Relaxed point defects in BaCd4Al12Se9S12 (Pmn21)

Each is one defect in a periodic cell, named by the atoms that it adds and removes. Nearby atoms may have rearranged, and its site needn't be the most stable one. Unless it was free, the lattice is the bulk crystal's, which may come from another functional.

One Cd vacancy (Al48Ba4Cd15S48Se36), relaxed in r2SCAN+rVV10:
151
Lattice="0 -13.0472 0 -15.0408 -13.0472 0 0 0 -18.5472" pbc="T T T"
S -13.279 -20.901 -18.51
Se -11.36 -17.386 -18.523
Se -11.352 -10.881 -18.539
Se -3.689 -10.881 -18.539
S -1.762 -7.854 -18.51
Ba 0 -4.356 -18.492
Se -3.681 -4.339 -18.523
Al -13.145 -20.64 -16.287
Al -13.13 -14.094 -16.311
Al -1.911 -14.094 -16.311
Al -1.896 -7.593 -16.287
Al -11.324 -17.565 -16.058
Cd -7.52 -16.633 -16.065
Al -11.323 -11.052 -16.08
Al -3.717 -11.052 -16.08
Cd -7.52 -10.15 -16.07
Al -3.716 -4.518 -16.058
S -13.29 -18.509 -15.665
S -13.291 -11.973 -15.674
S -1.75 -11.973 -15.674
S -1.751 -5.462 -15.665
Se 0 -2.345 -15.666
Se -11.15 -21.75 -15.466
Se 0 -8.886 -15.508
Se -3.89 -8.703 -15.466
S -9.433 -18.535 -15.39
Se -11.168 -15.22 -15.441
Se -3.873 -15.22 -15.441
S -9.438 -12.02 -15.396
S -5.603 -12.02 -15.396
S -5.608 -5.488 -15.39
Cd -7.52 -8.425 -14.106
Cd -7.52 -14.961 -14.049
Al -9.383 -18.453 -13.143
Al -9.397 -11.93 -13.149
Al -5.644 -11.93 -13.149
Al -5.658 -5.405 -13.143
Cd 0 -3.032 -13.099
Al -11.15 -21.606 -13.049
Al -11.244 -15.041 -13.012
Al -3.797 -15.041 -13.012
Al -3.891 -8.559 -13.049
Cd 0 -8.615 -12.875
S -12.912 -20.389 -12.406
Se -11.382 -17.359 -12.355
S -13.145 -14.071 -12.414
S -1.896 -14.071 -12.414
Se -11.419 -10.844 -12.354
Se -3.622 -10.844 -12.354
S -2.129 -7.342 -12.406
Se -3.659 -4.312 -12.355
S -9.302 -20.569 -12.328
S -9.355 -14.035 -12.32
S -5.686 -14.035 -12.32
Se -7.52 -10.779 -12.268
S -5.738 -7.522 -12.328
Se -7.52 -17.3 -12.243
Cd 0 -4.568 -10.971
Al -13.144 -14.02 -10.181
Al -1.897 -14.02 -10.181
Al -13.128 -20.575 -10.149
Al -1.913 -7.528 -10.149
Al -11.316 -17.533 -9.925
Al -11.287 -10.971 -9.908
Al -3.754 -10.971 -9.908
Se 0 -8.935 -9.908
Al -3.725 -4.486 -9.925
Se 0 -2.16 -9.353
S -13.212 -18.533 -9.251
S -9.346 -18.293 -9.258
Se -11.234 -15.205 -9.263
Se -3.807 -15.205 -9.263
S -13.171 -11.975 -9.321
S -1.869 -11.975 -9.321
S -9.314 -11.742 -9.269
S -5.726 -11.742 -9.269
S -1.829 -5.486 -9.251
S -5.695 -5.245 -9.258
Se -11.203 -21.699 -9.244
Ba -7.52 -15.244 -9.177
Ba -7.52 -8.707 -9.152
Se -3.837 -8.652 -9.244
Cd 0 -11.191 -7.509
Al -9.438 -18.531 -7.024
Al -9.43 -11.999 -7.039
Al -5.611 -11.999 -7.039
Al -5.603 -5.483 -7.024
Al -11.264 -21.548 -6.767
Al -11.241 -15.051 -6.804
Al -3.799 -15.051 -6.804
Al -3.776 -8.501 -6.767
Cd 0 -2.916 -6.77
S -9.274 -20.648 -6.379
Se -7.52 -17.239 -6.387
S -9.273 -14.125 -6.403
S -5.768 -14.125 -6.403
Se -7.52 -10.716 -6.375
S -5.767 -7.601 -6.379
S -13.177 -20.66 -6.16
Se -11.405 -17.394 -6.172
Se -11.379 -10.863 -6.17
Se -3.662 -10.863 -6.17
S -1.864 -7.613 -6.16
Se -3.636 -4.347 -6.172
S -13.128 -14.069 -6.143
S -1.913 -14.069 -6.143
Cd 0 -10.784 -4.887
Cd 0 -4.616 -4.789
Al -13.156 -20.653 -3.954
Al -1.885 -7.606 -3.954
Al -13.191 -14.089 -3.894
Al -1.85 -14.089 -3.894
Cd -7.52 -16.487 -3.847
Cd -7.52 -9.963 -3.834
Al -11.334 -17.53 -3.746
Al -11.312 -11.006 -3.747
Al -3.729 -11.006 -3.747
Al -3.706 -4.483 -3.746
Se -11.167 -21.728 -3.093
S -9.429 -18.492 -3.13
Se -11.186 -15.198 -3.107
Se -3.855 -15.198 -3.107
S -13.235 -11.969 -3.103
S -9.416 -11.989 -3.136
S -5.624 -11.989 -3.136
S -1.805 -11.969 -3.103
Se -3.874 -8.681 -3.093
S -5.612 -5.445 -3.13
S -13.211 -18.565 -3.05
Se 0 -8.775 -3.047
S -1.83 -5.518 -3.05
Se 0 -2.212 -2.994
Cd -7.52 -14.933 -1.74
Cd -7.52 -8.397 -1.732
Al -9.448 -18.541 -0.9
Al -9.436 -12.026 -0.906
Al -5.604 -12.026 -0.906
Al -5.593 -5.494 -0.9
Al -11.289 -21.596 -0.673
Al -11.272 -15.06 -0.685
Al -3.769 -15.06 -0.685
Al -3.752 -8.549 -0.673
Se -7.52 -17.37 -0.096
Se -7.52 -10.841 -0.105
S -9.402 -20.591 -0.008
S -13.24 -14.304 0.002
S -1.801 -14.304 0.002
S -9.382 -14.074 -0.011
S -5.659 -14.074 -0.011
Ba 0 -11.024 -0.016
S -5.639 -7.543 -0.008
